Relaxed structures: Cmc21 Al4CO4(010) on P42/mnm SnO2(101)

1 cell of Al4CO4(010) on 2 of SnO2(101), with [100] along [10-1]; the film is strained by +4.8% and +0.0% in the plane and −2.4% along its normal. The learned potential PET-MAD placed the film on the substrate, for up to three pairs of terminations. DFT then relaxed up to 6 Å on each side of the interface, with the rest of the substrate held and the rest of the film rigid, and the same atoms of each slab alone.

The interface (40 Al, 10 C, 96 O and 28 Sn atoms), relaxed in r2SCAN+rVV10:
174
Lattice="0 5.7317 0 -9.5039 0 0 0 0 53.76" pbc="T T F"
O -8.627 0.989 7.306
O -3.876 0.989 7.306
O -8.009 3.851 7.305
O -3.257 3.851 7.305
Sn -7.309 2.227 8.179
Sn -2.557 2.227 8.179
Sn -9.322 5.092 8.179
Sn -4.57 5.092 8.179
O -6.218 0.513 8.877
O -1.466 0.513 8.877
O -5.663 3.379 8.879
O -0.911 3.379 8.879
O -8.049 2.027 10.06
O -3.297 2.027 10.06
O -8.584 4.892 10.061
O -3.832 4.892 10.061
Sn -7.097 0.357 10.786
Sn -2.345 0.357 10.786
Sn -4.784 3.222 10.787
Sn -0.032 3.222 10.787
O -5.679 1.568 11.607
O -0.927 1.568 11.607
O -6.204 4.433 11.605
O -1.452 4.433 11.605
O -8.052 0.232 12.634
O -3.3 0.232 12.634
O -8.58 3.098 12.634
O -3.828 3.098 12.634
Sn -4.752 1.436 13.446
Sn 0 1.436 13.446
Sn -7.128 4.302 13.446
Sn -2.376 4.302 13.446
O -6.204 2.64 14.258
O -1.452 2.64 14.258
O -5.676 5.506 14.258
O -0.923 5.506 14.258
O -8.58 1.306 15.291
O -3.828 1.306 15.291
O -8.052 4.172 15.291
O -3.3 4.172 15.291
Sn -7.128 2.51 16.103
Sn -2.376 2.51 16.103
Sn -4.752 5.376 16.103
Sn 0 5.376 16.103
O -6.204 0.848 16.916
O -1.452 0.848 16.916
O -5.676 3.714 16.916
O -0.923 3.714 16.916
O -8.052 2.38 17.948
O -3.3 2.38 17.948
O -8.58 5.246 17.948
O -3.828 5.246 17.948
Sn -7.128 0.718 18.761
Sn -2.376 0.718 18.761
Sn -4.752 3.584 18.761
Sn 0 3.584 18.761
O -5.676 1.922 19.573
O -0.923 1.922 19.573
O -6.204 4.788 19.573
O -1.452 4.788 19.573
O -8.075 0.568 20.58
O -3.287 0.604 20.618
O -8.593 3.42 20.596
O -3.808 3.473 20.594
Sn -9.501 1.767 21.431
Sn -4.749 1.841 21.403
Sn -7.149 4.625 21.362
Sn -2.361 4.671 21.446
O -5.757 0.191 22.141
O -6.204 3.022 22.25
O -0.882 0.103 22.257
O -1.393 3.02 22.327
O -3.882 1.644 23.232
O -8.046 4.557 23.17
O -8.535 1.676 23.281
O -3.31 4.501 23.252
Sn -4.893 5.621 23.905
Sn -2.36 2.691 24.106
Sn -7.179 2.93 24.138
Sn -9.395 5.685 24.122
O -1.264 1.094 24.915
O -5.783 4.132 24.889
O -6.594 1.206 25.116
O -9.055 4.075 25.459
O -4.065 0.597 25.581
C -2.466 3.44 26.127
Al -3.454 5.003 26.625
Al -3.427 1.895 26.706
Al -6.008 0.744 26.768
Al -0.619 3.613 26.86
O -5.046 2.126 27.406
O -5.096 5.021 27.389
O -2.587 0.559 27.492
O -7.364 0.709 27.927
O -0.229 2.197 27.985
O -0.275 4.936 28.098
Al -5.427 3.583 28.323
Al -1.22 0.712 28.561
Al -8.147 2.042 28.873
Al -8.153 5.122 28.886
C -7.083 3.581 29.319
O -3.9 3.619 29.345
O -8.765 0.733 30.044
C -2.212 0.766 30.288
Al -3.327 2.306 30.52
Al -3.335 4.95 30.508
Al -6.079 3.622 31.016
Al -0.583 0.765 31.343
O -4.972 2.181 31.322
O -4.992 5.085 31.305
O -2.484 3.628 31.386
O -7.234 3.629 32.328
Al -5.334 0.762 32.369
O -0.22 2.182 32.39
O -0.24 5.086 32.407
Al -1.31 3.628 32.694
Al -8.082 2.309 33.2
Al -8.099 4.944 33.202
C -6.983 0.758 33.448
O -3.88 0.754 33.472
O -8.635 3.621 34.387
C -2.231 3.624 34.413
Al -3.347 2.077 34.659
Al -3.331 5.174 34.661
Al -6.061 0.761 35.166
O -2.484 0.762 35.535
O -4.992 2.219 35.453
Al -0.583 3.631 35.491
O -4.972 5.047 35.47
O -7.234 0.763 36.476
Al -5.334 3.628 36.517
O -0.22 5.048 36.538
O -0.24 2.22 36.555
Al -1.31 0.763 36.842
Al -8.082 5.175 37.348
Al -8.099 2.079 37.35
C -6.983 3.624 37.596
O -3.88 3.62 37.62
O -8.635 0.755 38.535
C -2.231 0.758 38.561
Al -3.331 2.308 38.81
Al -3.347 4.942 38.807
Al -6.061 3.627 39.315
Al -0.583 0.765 39.639
O -4.972 2.181 39.619
O -4.992 5.085 39.601
O -2.484 3.628 39.683
O -7.234 3.629 40.624
Al -5.334 0.762 40.665
O -0.22 2.182 40.687
O -0.24 5.086 40.703
Al -1.31 3.628 40.99
Al -8.085 2.306 41.483
Al -8.092 4.952 41.482
C -6.978 0.761 41.763
O -3.917 0.754 41.911
O -8.658 3.627 42.601
C -2.32 3.621 42.694
Al -3.393 2.072 43.099
Al -3.393 5.168 43.1
Al -6.135 0.757 43.543
Al -0.622 3.621 43.638
O -5.057 2.238 43.864
O -5.057 5.008 43.864
O -2.596 0.756 44.144
O -0.27 2.242 44.603
O -0.277 4.995 44.612
Al -5.831 3.623 44.709
O -7.294 0.753 44.856
Al -1.033 0.756 45.056
Al -8.245 2.082 45.657
Al -8.249 5.159 45.659
C -7.229 3.621 45.904
O -9.266 0.756 46.463

The strained slab of Cmc21 Al4CO4(010) alone (40 Al, 10 C and 40 O atoms), relaxed in r2SCAN+rVV10:
90
Lattice="0 5.7317 0 -9.5039 0 0 0 0 34.56" pbc="T T F"
O -4.54 0.765 6.82
C -2.502 3.63 7.378
Al -3.518 2.087 7.625
Al -3.519 5.172 7.622
Al -5.792 0.764 8.221
O -2.576 0.763 8.435
Al -1.106 3.631 8.574
O -5.041 2.251 8.679
O -5.046 5.004 8.669
O -7.359 0.764 9.124
O -0.317 2.24 9.402
O -0.318 5.021 9.404
Al -5.39 3.63 9.648
Al -1.397 0.765 9.73
Al -8.162 2.08 10.17
Al -8.163 5.181 10.17
C -7.094 3.63 10.585
O -3.933 3.636 10.691
O -8.684 0.764 11.366
C -2.239 0.77 11.515
Al -3.349 2.317 11.797
Al -3.355 4.958 11.799
Al -6.093 3.636 12.292
Al -0.596 0.774 12.617
O -4.986 2.191 12.596
O -5.005 5.095 12.578
O -2.497 3.637 12.66
Al -5.347 0.772 13.642
O -7.247 3.639 13.602
O -0.233 2.192 13.664
O -0.253 5.095 13.68
Al -1.323 3.638 13.967
Al -8.096 2.319 14.474
Al -8.112 4.954 14.475
C -6.996 0.768 14.722
O -3.894 0.763 14.745
O -8.648 3.63 15.661
C -2.245 3.633 15.686
Al -3.36 2.086 15.932
Al -3.344 5.183 15.935
Al -6.075 0.771 16.44
O -5.005 2.229 16.727
O -4.986 5.056 16.744
O -2.497 0.772 16.808
Al -0.596 3.64 16.765
O -7.247 0.773 17.75
O -0.253 2.229 17.828
Al -5.347 3.638 17.791
O -0.233 5.058 17.812
Al -1.323 0.772 18.115
Al -8.112 2.088 18.624
Al -8.096 5.185 18.622
C -6.996 3.634 18.87
O -3.894 3.629 18.894
O -8.648 0.764 19.809
C -2.245 0.767 19.834
Al -3.344 2.317 20.083
Al -3.36 4.952 20.081
Al -6.075 3.637 20.588
Al -0.596 0.774 20.913
O -4.986 2.191 20.892
O -5.005 5.095 20.875
O -2.497 3.637 20.956
Al -5.347 0.772 21.939
O -7.247 3.639 21.898
O -0.233 2.192 21.96
O -0.253 5.095 21.977
Al -1.323 3.638 22.264
Al -8.098 2.315 22.757
Al -8.105 4.961 22.756
C -6.991 0.771 23.037
O -3.93 0.764 23.185
O -8.671 3.637 23.875
C -2.333 3.63 23.968
Al -3.406 2.082 24.372
Al -3.407 5.178 24.373
Al -6.148 0.766 24.816
Al -0.635 3.63 24.911
O -5.071 2.247 25.137
O -5.071 5.018 25.137
O -2.609 0.765 25.418
O -0.283 2.251 25.876
O -0.29 5.004 25.885
Al -5.844 3.633 25.983
O -7.308 0.763 26.13
Al -1.046 0.765 26.329
Al -8.259 2.091 26.93
Al -8.262 5.168 26.932
C -7.242 3.63 27.178
O -9.28 0.766 27.737
